Relaxed crystal structures

BiMgSe2I (C2/m), relaxed in r2SCAN:
{"group": "C2/m", "cell": {"a": 13.568, "b": 4.133, "c": 10.255, "beta": 91.64}, "sites": [["Bi", "4i", 0.2925, 0, 0.1871], ["Mg", "2a", 0, 0, 0], ["Mg", "2c", 0, 0, 0.5], ["Se", "4i", 0.0718, 0, 0.7575], ["Se", "4i", 0.3634, 0, 0.9435], ["I", "4i", 0.3646, 0, 0.571]]}

Bi2MgSnO6 (R3), relaxed in r2SCAN:
{"group": "R3", "cell": {"a": 5.7, "c": 14.234}, "sites": [["Bi", "3a", 0, 0, 0], ["Bi", "3a", 0, 0, 0.5003], ["Mg", "3a", 0, 0, 0.2188], ["Sn", "3a", 0, 0, 0.7154], ["O", "9b", 0.1027, 0.3617, 0.2823], ["O", "9b", 0.1046, 0.7502, 0.7821]]}

Bi2MgSnO6 (P21/c), relaxed in r2SCAN:
{"group": "P2_1/n", "cell": {"a": 5.508, "b": 5.831, "c": 7.949, "beta": 90.28}, "sites": [["Bi", "4e", 0.991, 0.0447, 0.25], ["Sn", "2c", 0, 0.5, 0], ["Mg", "2b", 0.5, 0, 0], ["O", "4e", 0.111, 0.4659, 0.2488], ["O", "4e", 0.6869, 0.3122, 0.0496], ["O", "4e", 0.6802, 0.3038, 0.4482]]}

Bi2MgTiO6 (R3), relaxed in r2SCAN:
{"group": "R3", "cell": {"a": 5.589, "c": 13.98}, "sites": [["Bi", "3a", 0, 0, 0], ["Bi", "3a", 0, 0, 0.493], ["Mg", "3a", 0, 0, 0.7162], ["Ti", "3a", 0, 0, 0.2173], ["O", "9b", 0.1041, 0.3623, 0.7821], ["O", "9b", 0.1108, 0.7722, 0.2795]]}

BiMg2O4 (C2/m), relaxed in r2SCAN:
{"group": "I2/m", "cell": {"a": 6.585, "b": 6.192, "c": 8.835, "beta": 90.34}, "sites": [["Bi", "2c", 0, 0, 0.5], ["Bi", "2b", 0.5, 0, 0.5], ["Mg", "4i", 0.2786, 0, 0.1323], ["Mg", "4f", 0.25, 0.25, 0.75], ["O", "8j", 0.2284, 0.2433, 0.5082], ["O", "4i", 0.9951, 0, 0.2607], ["O", "4i", 0.5395, 0, 0.2448]]}

BiMgS2Br (C2/m), relaxed in r2SCAN:
{"group": "C2/m", "cell": {"a": 12.755, "b": 3.929, "c": 9.615, "beta": 91.4}, "sites": [["Bi", "4i", 0.2886, 0, 0.1961], ["Mg", "2a", 0, 0, 0], ["Mg", "2c", 0, 0, 0.5], ["S", "4i", 0.0718, 0, 0.755], ["S", "4i", 0.3625, 0, 0.9475], ["Br", "4i", 0.3666, 0, 0.5636]]}

LiBiMgO4 (Imma), relaxed in r2SCAN:
{"group": "Imma", "cell": {"a": 6.159, "b": 6.53, "c": 8.338}, "sites": [["Bi", "4b", 0, 0, 0.5], ["Li", "4d", 0.25, 0.25, 0.75], ["Mg", "4e", 0, 0.25, 0.1359], ["O", "8i", 0.2329, 0.25, 0.5004], ["O", "8h", 0, -0.0112, 0.2589]]}
